Relaxed surfaces of Ta3SiC (Cmcm)

Miller indices refer to the conventional cell with roughly a = 3.3 Å, b = 10.5 Å, c = 8.3 Å. A slab's termination, or an adsorbate's site, needn't be the most stable one. Unless it was free, the lattice is the bulk crystal's, which may come from another functional.

A (130) slab (10 C, 10 Si and 30 Ta atoms), relaxed in r2SCAN:
50
Lattice="7.2 0 0 0 8.2037 0 0 0 25.6087" pbc="T T F"
Si 1.955 6.153 7.36
C 4.875 0.054 7.923
C 4.875 4.048 7.923
Ta 7.009 4.587 7.915
Ta 4.523 6.153 7.882
Ta 7.009 7.718 7.915
Si 0.701 2.051 8.027
Ta 2.774 0.465 8.293
Ta 2.774 3.637 8.293
Ta 5.351 2.051 8.505
Si 6.812 6.153 9.856
Ta 2.191 6.153 10.018
Ta 4.794 4.539 10.257
Ta 4.794 7.767 10.257
C 2.614 0.016 10.402
C 2.614 4.086 10.402
Ta 0.449 0.455 10.559
Ta 0.449 3.647 10.559
Ta 3.102 2.051 10.846
Si 5.664 2.051 11.009
Si 4.543 6.153 12.253
Ta 7.098 6.153 12.372
Ta 2.489 4.541 12.582
Ta 2.489 7.764 12.582
C 0.332 0 12.804
C 0.332 4.102 12.804
Ta 5.375 0.44 13.026
Ta 5.375 3.662 13.026
Ta 0.765 2.051 13.237
Si 3.321 2.051 13.356
Si 2.199 6.153 14.6
Ta 4.762 6.153 14.763
Ta 0.215 4.557 15.05
Ta 0.215 7.749 15.05
C 5.249 4.118 15.207
C 5.249 8.187 15.207
Ta 3.07 0.437 15.352
Ta 3.07 3.665 15.352
Ta 5.673 2.051 15.59
Si 1.051 2.051 15.753
Ta 2.513 6.153 17.104
Ta 5.089 4.566 17.315
Ta 5.089 7.739 17.315
Si 7.162 6.153 17.582
Ta 0.855 0.485 17.694
Ta 3.341 2.051 17.727
Ta 0.855 3.616 17.694
C 2.988 4.156 17.686
C 2.988 8.15 17.686
Si 5.909 2.051 18.248

A (001) slab (4 C, 4 Si and 12 Ta atoms), relaxed in r2SCAN with the first 7 atoms held:
20
Lattice="3.315 0 0 1.6575 5.2072 0 0 0 29.7051" pbc="T T F"
C 0 0 12
Ta 1.657 1.425 12.449
Si 3.315 2.661 14.051
Ta 1.657 4.616 14.051
Ta 1.657 1.425 15.654
C 0 0 16.102
Ta 3.315 3.782 16.551
Ta 1.657 1.37 7.628
C 1.657 5.169 7.734
Ta 3.315 3.786 8.369
Ta 3.315 0.572 9.938
Si 1.657 2.551 9.966
Ta 3.315 3.778 11.558
Ta 3.315 0.608 18.157
Si 1.657 2.553 18.161
Ta 3.315 3.806 19.732
C 3.315 0.029 20.188
Ta 1.657 1.492 20.699
Ta 1.657 4.606 22.108
Si 3.315 2.684 22.318

A (011) slab (8 C, 8 Si and 24 Ta atoms), relaxed in r2SCAN:
40
Lattice="3.315 0 0 0 13.2575 0 0 0 27.0566" pbc="T T F"
Ta 1.657 9.922 7.508
Ta 0 12.244 7.509
Ta 0 2.682 8.406
Si 1.657 0.647 8.458
C 1.657 4.086 8.549
Si 1.657 7.461 8.628
C 0 10.601 8.716
Ta 0 5.45 9.226
Ta 1.657 11.528 9.924
Ta 0 8.92 9.978
Ta 0 0.712 10.62
Ta 1.657 3.336 10.71
Ta 1.657 6.773 11.386
C 1.657 1.553 11.851
Si 0 4.844 11.928
Si 0 11.537 11.94
C 0 8.146 11.957
Ta 1.657 9.569 12.457
Ta 0 2.396 13.12
Ta 1.657 13.093 13.132
Ta 1.657 4.799 13.937
Ta 0 7.359 13.925
Ta 0 10.883 14.6
Si 1.657 2.351 15.128
Si 1.657 8.916 15.116
C 1.657 12.307 15.1
C 0 5.642 15.206
Ta 0 0.422 15.67
Ta 0 3.859 16.347
Ta 1.657 6.483 16.436
Ta 0 8.925 17.132
Ta 1.657 11.533 17.078
Ta 1.657 1.745 17.83
C 1.657 9.852 18.341
Si 0 12.992 18.428
C 0 3.109 18.508
Si 0 6.548 18.598
Ta 1.657 4.513 18.651
Ta 1.657 8.208 19.548
Ta 0 10.531 19.549

A (023) slab (20 C, 20 Si and 60 Ta atoms), relaxed in r2SCAN:
100
Lattice="6.63 0 0 1.6575 17.6447 0 0 0 27.0052" pbc="T T F"
C 1.657 15.877 7.658
Si 3.37 12.495 8.167
Si 6.575 12.496 8.167
Ta 1.649 4.008 8.392
Ta 4.98 4.015 8.396
C 3.314 9.166 8.524
C 6.631 9.166 8.526
Ta 1.66 7.786 8.627
Ta 4.971 7.77 8.621
Ta 3.274 16.702 8.559
Ta 6.671 16.702 8.559
Ta 3.315 1.589 8.841
Ta 6.63 1.555 8.893
Ta 1.658 14.187 8.928
Ta 4.974 10.617 8.982
Ta 1.656 10.66 8.965
Si 3.311 5.791 9.05
Si 6.634 5.795 9.058
Ta 4.972 14.303 9.064
C 1.649 2.632 9.861
C 4.98 2.633 9.859
Si 1.657 17.12 10.518
Si 4.973 17.083 10.462
Ta 3.314 8.84 10.784
Ta 6.631 8.837 10.783
Ta 3.315 3.725 10.89
Ta 6.63 3.731 10.901
Ta 3.319 12.349 10.885
Ta 6.626 12.349 10.885
C 1.657 13.82 11.05
C 4.973 13.832 11.079
Ta 1.659 6.245 11.169
Ta 4.971 6.248 11.163
Ta 1.671 1.186 11.405
Ta 4.959 1.188 11.405
Ta 3.296 15.301 11.373
Ta 6.649 15.3 11.373
Si 1.657 10.538 11.703
Si 4.973 10.534 11.706
C 3.316 7.289 12.24
C 6.629 7.287 12.241
Si 1.663 4.098 12.886
Si 4.967 4.098 12.886
Ta 1.658 13.399 13.194
Ta 4.972 13.415 13.204
Ta 1.658 16.965 13.228
Ta 4.972 16.964 13.233
Ta 1.657 8.36 13.318
Ta 4.973 8.358 13.317
C 1.657 0.796 13.503
C 4.972 0.796 13.503
Ta 3.315 10.876 13.687
Ta 6.629 10.879 13.688
Ta 3.315 2.272 13.777
Ta 6.63 2.273 13.772
Ta 3.315 5.838 13.811
Ta 6.63 5.821 13.801
Si 3.309 15.138 14.119
Si 6.636 15.139 14.12
C 1.656 11.948 14.765
C 4.974 11.95 14.764
Si 3.316 8.699 15.302
Si 6.629 8.703 15.299
Ta 1.644 0.405 15.6
Ta 4.986 0.404 15.6
Ta 1.676 3.936 15.632
Ta 4.954 3.936 15.632
Ta 3.313 12.992 15.836
Ta 6.632 12.989 15.842
C 6.63 5.405 15.926
C 3.315 5.417 15.955
Ta 1.654 6.887 16.121
Ta 4.976 6.888 16.12
Ta 1.658 15.511 16.115
Ta 4.972 15.505 16.104
Ta 1.659 10.397 16.221
Ta 4.971 10.4 16.222
Si 3.316 2.117 16.487
Si 6.63 2.153 16.544
C 3.323 16.604 17.144
C 6.622 16.604 17.146
Ta 6.631 4.933 17.941
Si 4.968 13.442 17.947
Ta 3.316 8.577 18.041
Ta 6.629 8.619 18.023
Si 1.662 13.446 17.955
Ta 3.315 0.037 18.112
Ta 3.315 5.05 18.077
Ta 0 0.003 18.164
Ta 1.699 2.535 18.446
Ta 4.931 2.534 18.447
Ta 3.313 11.45 18.378
Ta 6.632 11.466 18.384
C 1.658 10.071 18.481
C 4.971 10.071 18.48
Ta 3.323 15.229 18.613
Ta 6.622 15.221 18.609
Si 1.603 6.741 18.838
Si 5.028 6.741 18.838
C 3.315 3.359 19.347

A (134) slab (14 C, 14 Si and 42 Ta atoms), relaxed in r2SCAN:
70
Lattice="7.2 0 0 1.9576 12.6201 0 0 0 26.8366" pbc="T T F"
Si 3.127 0.891 7.508
Ta 0.562 1.002 7.669
Ta 4.568 10.907 8.044
C 7.192 2.691 8.621
Ta 5.055 2.188 8.656
C 4.332 8.921 8.735
Ta 7.057 11.923 8.941
Ta 2.125 3.004 9.032
Si 2.439 11.67 9.109
Ta 2.374 9.121 9.466
Si 4.276 4.455 9.678
Ta 4.434 7.132 9.882
Ta 2.606 0.408 10.13
Ta 6.824 4.222 10.066
C 2.248 7.146 10.165
C 4.835 0.831 10.317
Ta 7.052 1.286 10.556
Ta 5.009 9.983 10.577
Si 7.51 9.985 10.639
Ta 7.394 7.32 10.87
Ta 2.216 5.22 11.184
Si 1.881 2.634 11.505
Ta 4.438 2.538 11.558
Ta 2.374 11.207 11.689
C 7.223 5.347 11.833
C 4.541 11.633 11.858
Ta 6.711 12.147 12.073
Si 5.314 8.055 12.218
Ta 2.759 8.168 12.164
Ta 5.041 5.461 12.306
Ta 7.079 3.414 12.968
Si 6.807 0.814 13.087
Ta 2.15 0.69 13.162
Ta 7.313 9.384 13.223
C 4.911 3.511 13.418
C 2.289 9.821 13.418
Ta 4.466 10.258 13.614
Si 3.014 6.208 13.75
Ta 7.671 6.332 13.675
Ta 2.742 3.608 13.869
Ta 4.78 1.562 14.531
Si 6.465 11.587 14.619
Ta 1.82 11.474 14.672
Ta 5.068 7.495 14.764
C 2.599 1.675 15.004
C 7.238 8.009 14.978
Ta 2.205 8.435 15.148
Si 0.74 4.388 15.332
Ta 5.384 4.484 15.278
Ta 0.405 1.802 15.652
Ta 4.385 12.323 15.967
Si 4.269 9.657 16.198
Ta 2.769 5.736 16.281
Ta 6.77 9.659 16.26
C 4.986 6.191 16.52
Ta 7.216 6.614 16.706
C 2.331 12.496 16.672
Ta 2.997 2.801 16.77
Ta 7.344 12.51 16.955
Si 5.546 2.567 17.159
Ta 2.205 10.521 17.371
Si 2.14 7.972 17.727
Ta 7.696 4.018 17.804
Ta 4.721 7.72 17.895
C 7.446 10.722 18.101
C 2.63 4.331 18.215
Ta 4.766 4.834 18.181
Ta 7.211 8.735 18.792
Ta 2.059 6.021 19.168
Si 6.695 6.131 19.329

A (012) slab (12 C, 12 Si and 36 Ta atoms), relaxed in r2SCAN:
60
Lattice="3.315 0 0 0 22.3861 0 0 0 26.3206" pbc="T T F"
Ta 0 2.041 7.64
Si 1.657 17.955 7.631
C 1.657 14.602 8.233
C 1.657 3.215 8.257
Ta 0 19.666 8.437
Ta 0 13.215 8.458
Ta 0 9.351 8.617
Ta 0 16.122 8.557
Si 1.657 11.226 9.023
Si 0 -0.001 9.124
Ta 0 4.311 9.335
Ta 1.657 6.918 9.371
Ta 1.657 1.882 10.133
C 0 8.093 10.201
Ta 1.657 17.944 10.352
Ta 1.657 14.451 10.506
C 0 19.419 10.464
Ta 1.657 20.932 10.578
Ta 1.657 9.33 11.089
Ta 0 11.883 11.099
Si 1.657 5.014 11.217
Si 0 16.205 11.304
Ta 0 6.846 11.921
C 1.657 13.023 12.073
Ta 0 0.352 12.193
C 1.657 1.841 12.256
Ta 0 3.315 12.32
Ta 0 19.225 12.583
Si 0 9.868 13.016
Ta 0 14.177 13.066
Ta 1.657 16.731 13.254
Si 1.657 21.04 13.305
Ta 1.657 11.683 13.738
Ta 1.657 5.208 14.001
C 0 6.681 14.064
Ta 1.657 8.17 14.128
C 0 17.885 14.247
Ta 1.657 1.676 14.399
Si 1.657 14.703 15.017
Si 0 3.508 15.104
Ta 1.657 19.025 15.222
Ta 0 21.578 15.232
Ta 0 9.977 15.742
Ta 0 16.457 15.815
C 1.657 11.489 15.857
Ta 0 12.964 15.969
C 1.657 0.429 16.12
Ta 0 6.64 16.187
Ta 0 1.604 16.95
Ta 1.657 4.211 16.986
Si 1.657 8.523 17.197
Si 0 19.682 17.297
Ta 1.657 21.557 17.703
Ta 1.657 14.787 17.764
Ta 1.657 11.242 17.884
Ta 1.657 17.693 17.863
C 0 5.307 18.063
C 0 16.306 18.087
Ta 1.657 6.481 18.681
Si 0 12.954 18.69

A (133) slab (12 C, 12 Si and 36 Ta atoms), relaxed in r2SCAN with the first 25 atoms held:
60
Lattice="7.2 0 0 -0.3318 10.9102 0 0 0 26.0033" pbc="T T F"
Ta 2.717 9.022 11.055
Si 1.925 3.415 11.229
C 0 6.169 11.199
Si 5.275 8.923 11.169
Ta 4.483 3.315 11.342
Ta 5.025 6.365 11.656
Ta 0.114 10.355 11.966
C 2.289 10.834 12.1
Ta 4.797 0.402 12.235
Ta -0.114 4.392 12.545
Ta 0.428 7.441 12.858
Si 6.835 1.834 13.032
C 4.911 4.588 13.002
Si 2.986 7.342 12.972
Ta 2.193 1.735 13.145
Ta 2.735 4.784 13.459
Ta 5.025 8.774 13.769
C 0 9.253 13.903
Ta 2.175 9.732 14.037
Ta 4.797 2.812 14.347
Ta 5.339 5.861 14.661
Si 4.546 0.254 14.834
C 2.621 3.008 14.804
Si 0.696 5.762 14.774
Ta 7.104 0.154 14.948
Si 3.08 1.304 7.441
Ta 0.563 1.239 7.679
C 4.256 9.157 7.739
Ta 2.365 9.545 8.214
C -0.008 3.072 8.366
Ta 5.064 2.577 8.491
Ta 2.112 3.465 8.735
Ta 4.386 7.603 9.053
Ta 4.962 10.554 9.109
Si 4.268 4.942 9.196
C 2.202 7.707 9.274
Si 0.318 10.446 9.428
Ta 6.817 4.784 9.599
Ta 0.135 7.905 9.942
Ta 2.732 1.016 10.138
C 4.906 1.46 10.3
Ta 7.09 1.949 10.471
Ta 2.198 5.94 10.576
Ta 0.432 3.24 15.431
Ta 2.732 7.238 15.534
C 4.929 7.737 15.704
Ta -0.071 8.151 15.828
Ta 2.481 1.26 16.093
Ta 2.987 4.407 16.405
Si 2.023 9.644 16.612
C 0.408 1.489 16.74
Si 5.542 4.245 16.793
Ta 4.617 9.538 16.82
Ta 5.446 1.639 16.866
Ta 0.476 5.747 17.275
Ta 4.731 6.606 17.506
C 2.607 6.106 17.643
Ta -0.083 10.515 17.686
Ta 2.021 7.925 18.328
Si 6.668 7.997 18.509

A (113) slab (20 C, 20 Si and 60 Ta atoms), relaxed in r2SCAN:
100
Lattice="5.4646 0 0 0.5683 25.0683 0 0 0 25.2374" pbc="T T F"
C 5.95 24.871 7.688
Si 4.168 8.318 7.921
Si 1.719 20.821 7.915
Ta 1.418 8.841 8.029
Ta 4.431 21.34 8.045
Si 3.004 2.17 8.332
Ta 2.663 6.202 8.343
Si 0.635 14.559 8.34
Ta 5.675 18.717 8.323
Ta 1.396 23.303 8.543
Ta 3.912 10.759 8.636
Ta 4.206 24.577 8.646
C 0.951 5.114 8.673
Ta 1.142 11.99 8.707
C 3.961 17.623 8.655
Ta 0.663 1.204 9.049
Ta 4.654 4.038 9.089
Ta 3.611 13.678 9.121
Ta 2.186 16.574 9.073
C 2.007 10.142 9.516
C 5.004 22.691 9.517
Ta 0.186 6.88 9.644
Ta 3.199 19.389 9.647
Ta 1.877 3.865 10.127
Ta 4.895 16.364 10.089
C 5.478 2.673 10.536
Ta 2.844 8.305 10.494
C 3.018 15.186 10.498
Ta 5.863 20.831 10.479
Ta 5.592 9.637 10.634
Si 4.934 12.138 10.597
Si 1.126 18.321 10.641
Si 2.471 24.677 10.555
Si 3.591 5.797 10.652
Ta 3.174 22.166 10.651
Ta 3.643 1.519 10.923
Ta 1.177 14.028 10.942
Ta 2.576 11.337 11.202
Ta 5.6 23.868 11.206
C 0.993 7.712 11.524
C 4.004 20.243 11.509
Ta 4.971 4.142 12.037
Ta 2.525 16.665 12.02
Ta 0.851 1.46 12.196
Ta 3.867 13.99 12.17
C 4.459 0.296 12.619
Si 2.541 3.431 12.613
Ta 1.844 5.954 12.596
Si 3.933 9.7 12.641
C 2.011 12.831 12.619
Si 5.553 15.961 12.596
Ta 4.854 18.476 12.586
Ta 2.178 19.708 12.641
Si 1.481 22.231 12.624
Ta 4.633 7.185 12.651
Ta 3.17 24.202 13.042
Ta 5.62 11.671 13.067
Ta 1.497 8.997 13.217
Ta 4.516 21.519 13.201
C 5.483 5.418 13.729
C 3.029 17.949 13.713
Ta 3.886 1.793 14.031
Ta 1.446 14.324 14.036
Ta 2.845 11.633 14.295
Ta 5.843 24.142 14.314
Ta 0.848 3.495 14.586
Si 2.896 7.341 14.596
Si 4.553 13.523 14.641
Ta 3.895 16.024 14.603
Si 5.896 19.864 14.585
Si 1.551 0.984 14.683
C 1.004 10.476 14.739
Ta 1.178 17.356 14.743
C 4.009 22.988 14.702
Ta 3.623 4.83 14.759
Ta 4.592 9.297 15.148
Ta 2.145 21.797 15.111
Ta 0.823 6.272 15.59
Ta 3.836 18.781 15.593
C 4.482 2.97 15.72
C 2.015 15.519 15.722
Ta 0.411 11.983 16.116
Ta 4.833 21.623 16.149
Ta 1.836 9.087 16.165
Ta 3.359 24.457 16.189
Ta 2.88 13.672 16.531
Ta 5.281 1.085 16.591
C 5.525 8.039 16.582
Ta 5.575 14.903 16.601
C 3.071 20.547 16.564
Ta 2.626 2.358 16.694
Ta 3.812 6.944 16.915
Si 3.387 11.102 16.897
Ta 1.359 19.459 16.894
Si 1.018 23.491 16.905
Ta 5.056 4.321 17.192
Ta 2.604 16.82 17.208
Si 2.303 4.841 17.322
Si 5.318 17.344 17.316
C 3.536 0.79 17.55

A (025) slab (14 C, 14 Si and 42 Ta atoms), relaxed in r2SCAN with the first 23 atoms held:
70
Lattice="3.315 0 0 1.6575 27.2979 0 0 0 25.5194" pbc="T T F"
C 3.315 18.633 10.954
Ta 1.657 12.486 11.167
Si 3.315 26.644 11.327
Ta 1.657 5.973 11.736
C 3.315 7.468 11.736
Ta 1.657 8.962 11.737
Ta 3.315 22.375 11.662
Ta 1.657 19.858 11.81
Si 1.657 15.589 12.145
Ta 1.657 2.449 12.305
C 1.657 23.6 12.519
Ta 3.315 17.453 12.732
Si 3.315 4.313 12.892
Ta 3.315 0.044 13.227
Ta 3.315 10.94 13.3
C 1.657 12.434 13.301
Ta 3.315 13.928 13.301
Ta 3.315 24.824 13.375
Si 3.315 20.555 13.71
Ta 3.315 7.415 13.87
C 1.657 1.268 14.083
Ta 1.657 22.419 14.297
Si 1.657 9.279 14.457
Si 3.315 0.757 7.524
Ta 1.657 14.951 7.789
C 3.315 8.814 8.055
Si 3.315 16.835 8.15
Ta 1.657 2.532 8.191
C 1.657 24.784 8.472
Ta 3.315 12.49 8.618
Ta 3.315 26.323 8.629
Ta 1.657 9.857 8.676
Ta 3.315 23.435 8.837
Si 1.657 5.535 8.885
Ta 3.315 19.711 9.259
C 1.657 13.665 9.386
Ta 3.315 7.414 9.557
Si 1.657 21.575 9.659
Ta 1.657 17.389 10.062
Ta 3.315 0.994 10.231
C 1.657 2.482 10.198
Ta 3.315 4.017 10.18
Ta 3.315 14.9 10.243
Si 3.315 10.634 10.586
Ta 1.657 24.811 10.758
Ta 1.657 5.01 14.784
Ta 1.657 15.909 14.788
Ta 1.657 18.887 14.847
C 3.315 17.395 14.894
Ta 3.315 2.487 14.965
Si 1.657 25.461 15.252
Ta 1.657 12.463 15.431
C 3.315 6.272 15.641
Ta 1.657 0.039 15.824
Si 3.315 14.354 15.995
Ta 3.315 10.099 16.342
Ta 1.657 7.493 16.424
Ta 3.315 20.866 16.433
Ta 3.315 23.802 16.398
C 1.657 22.367 16.574
Si 1.657 3.288 16.956
Ta 3.315 17.229 16.975
Ta 3.315 5.161 17.31
C 1.657 11.239 17.359
Si 1.657 19.121 17.551
Ta 3.315 1.435 17.776
Ta 1.657 14.984 17.786
Ta 1.657 25.932 17.821
Ta 3.315 12.592 17.882
C 1.657 0.031 18.136

A (023) slab (10 C, 10 Si and 30 Ta atoms), relaxed in r2SCAN with the first 16 atoms held:
50
Lattice="3.315 0 0 1.6575 17.6447 0 0 0 26.373" pbc="T T F"
C 1.657 13.83 11.082
Ta 1.657 6.26 11.232
Ta 3.315 15.301 11.347
Ta 1.657 1.226 11.412
Si 1.657 10.521 11.66
C 3.315 7.313 12.292
Si 1.657 4.106 12.924
Ta 1.657 13.401 13.172
Ta 1.657 16.97 13.237
Ta 1.657 8.366 13.352
C 1.657 0.796 13.503
Ta 3.315 10.87 13.653
Ta 3.315 2.266 13.768
Ta 3.315 5.836 13.833
Si 3.315 15.131 14.081
C 1.657 11.923 14.713
C 1.657 15.823 7.681
Si 3.315 12.456 8.138
Ta 1.657 4.092 8.436
C 3.315 9.165 8.516
Ta 3.315 16.704 8.493
Ta 1.657 7.785 8.623
Ta 3.315 1.676 8.879
Ta 1.657 10.634 8.969
Ta 1.657 14.194 8.959
Si 3.315 5.844 9.131
C 1.657 2.682 9.885
Si 1.657 17.147 10.511
Ta 3.315 8.809 10.777
Ta 3.315 3.763 10.929
Ta 3.315 12.346 10.882
Si 3.315 8.683 15.329
Ta 1.657 0.439 15.606
Ta 1.657 3.926 15.608
Ta 3.315 12.991 15.806
C 3.315 5.377 15.961
Ta 1.657 15.532 16.087
Ta 1.657 6.859 16.154
Ta 1.657 10.401 16.204
Si 3.315 2.166 16.534
C 3.315 16.628 17.138
Si 1.657 13.454 17.906
Ta 3.315 4.889 17.987
Ta 3.315 0.082 18.134
Ta 3.315 8.577 18.055
Ta 1.657 2.533 18.393
Ta 3.315 11.459 18.354
C 1.657 10.063 18.461
Ta 3.315 15.244 18.59
Si 1.657 6.667 18.855

A (114) slab (12 C, 12 Si and 36 Ta atoms), relaxed in r2SCAN:
60
Lattice="5.4646 0 0 -1.4427 15.0649 0 0 0 24.9394" pbc="T T F"
Si 3.142 1.832 7.632
Ta 2.324 14.297 7.765
Si 4.193 8.196 8.092
Ta 2.671 6.032 8.169
Ta 1.428 8.646 8.221
C 2.844 12.326 8.168
Ta 0.546 0.997 8.289
C 0.971 4.878 8.353
Ta 4.669 3.762 8.624
Ta 3.848 10.619 8.934
Ta 1.141 11.73 9.291
Si 0.474 14.267 9.428
Ta 1.905 3.424 9.584
Ta 0.189 6.492 9.558
C 0.017 2.214 9.887
C 1.99 9.786 9.864
Ta 3.644 13.401 9.98
Ta 3.615 1.024 10.176
Si 3.584 5.297 10.406
Ta 2.854 7.83 10.574
Ta 0.133 9.079 10.892
Si -0.553 11.566 11.194
Ta 0.884 0.798 11.355
C 0.992 7.079 11.52
Ta 4.979 3.458 11.565
C 3.026 14.642 11.605
Ta 2.568 10.71 11.708
Ta 1.163 13.427 11.858
Si 2.536 2.7 12.044
Ta 1.841 5.193 12.356
Ta 4.629 6.392 12.583
Si 3.934 8.884 12.895
Ta 3.864 13.223 13.082
Ta 3.902 0.874 13.231
C 2.002 12.007 13.335
C 0.014 4.505 13.419
Ta 1.491 8.126 13.374
Ta 0.121 10.786 13.584
Si 1.559 0.018 13.745
Ta 0.872 2.505 14.048
Ta 3.616 3.754 14.366
Si 2.887 6.287 14.533
Ta 2.855 10.56 14.764
Ta 1.383 13.248 14.96
C 4.481 1.798 15.075
C 0.988 9.37 15.052
Ta 0.817 5.093 15.382
Ta 4.565 8.16 15.356
Si -0.911 12.382 15.511
Ta 3.886 14.919 15.649
Ta 2.622 0.965 16.006
Ta 1.802 7.822 16.315
C 0.035 6.706 16.586
Ta 5.042 2.938 16.718
Ta 0.459 10.587 16.65
Si 2.277 3.388 16.847
Ta 3.799 5.552 16.77
C 2.183 14.323 16.771
Ta 2.704 12.352 17.175
Si 3.329 9.752 17.308
